Relaxed point defects in HfN2Be (P3m1)

Each is one defect in a periodic cell, named by the atoms that it adds and removes. Nearby atoms may have rearranged, and its site needn't be the most stable one. Unless it was free, the lattice is the bulk crystal's, which may come from another functional.

One N vacancy (Be24Hf24N47), relaxed in r2SCAN:
95
Lattice="9.4298 5.4443 0 -18.8596 0 0 3.1433 5.4443 9.7103" pbc="T T T"
Hf 1.558 2.717 0.13
Hf -9.419 5.435 0.13
Hf -6.284 5.458 0.13
Hf -11 2.734 0.242
Hf -4.716 2.731 0.213
Hf -3.155 5.44 0.242
Hf 0.01 5.437 0.242
Hf 3.136 5.439 0.213
Hf 6.295 5.441 0.213
N -12.656 1.824 1.146
N -6.36 1.822 1.133
N -0.053 1.8 1.121
N -15.703 1.867 1.121
N -9.38 1.882 1.146
N -3.1 1.874 1.133
N -7.819 4.499 1.121
N -1.538 4.46 1.146
N 4.745 4.47 1.133
N 1.58 4.492 1.209
N -10.967 4.566 1.209
N -4.758 4.552 1.209
Be -15.461 1.971 2.734
Be -0.263 1.958 2.734
Be 1.575 4.026 2.731
Be -7.851 4.237 2.734
Be -10.561 4.796 2.731
Be -5.16 4.789 2.731
Be -12.797 1.924 2.768
Be -6.488 1.929 2.759
Be -2.943 1.933 2.759
Be -9.223 1.954 2.768
Be -1.554 4.288 2.768
Be 4.717 4.305 2.759
N 0.034 3.539 3.54
N 3.111 3.547 3.543
N -9.368 3.704 3.54
N -6.342 3.699 3.543
N -4.81 6.368 3.54
N 7.946 6.365 3.543
N -12.787 3.502 3.615
N -2.926 3.508 3.615
N -1.572 6.352 3.607
N 4.715 6.352 3.59
N 1.568 6.6 3.615
Hf -3.09 5.401 4.845
Hf 6.252 5.422 4.832
Hf 0.011 5.512 4.845
Hf 3.141 5.485 4.832
Hf -1.636 8.142 4.845
Hf 4.752 8.148 4.832
Hf -9.461 5.408 5.046
Hf -6.239 5.435 5.046
Hf -7.874 8.212 5.046
Hf -4.725 8.163 5.167
Hf 1.574 8.177 5.167
Hf 7.866 8.16 5.167
N -11.033 4.521 5.966
N -4.686 4.518 5.966
N -14.159 4.592 5.992
N -1.518 4.589 6.003
N 1.574 4.572 5.966
N -3.125 7.187 6.003
N 3.199 7.244 5.992
N 6.246 7.219 5.992
N -0.072 7.279 6.003
N -7.84 4.609 6.07
N -9.377 7.207 6.07
N -6.358 7.239 6.07
Be -13.755 4.795 7.538
Be 3.172 6.793 7.538
Be 5.868 7.467 7.538
Be -7.483 4.809 7.636
Be -1.171 4.807 7.572
Be -9.382 6.799 7.636
Be -3.11 6.777 7.572
Be -6.709 7.448 7.636
Be -0.434 7.471 7.572
Be -11.005 4.519 7.671
Be -4.698 4.543 7.671
Be 1.558 4.549 7.671
N 1.762 6.261 8.423
N -7.858 6.352 8.447
N -1.572 6.352 8.398
N 4.715 6.352 8.353
N 6.113 8.954 8.423
N -3.16 9.284 8.423
N -10.799 6.245 8.465
N -4.52 6.244 8.461
N -6.48 8.952 8.465
N -0.191 8.959 8.461
N 3.134 9.303 8.465
N 9.426 9.296 8.461
Hf -4.709 8.168 9.578
Hf 1.57 8.16 9.578
Hf 7.854 8.171 9.578
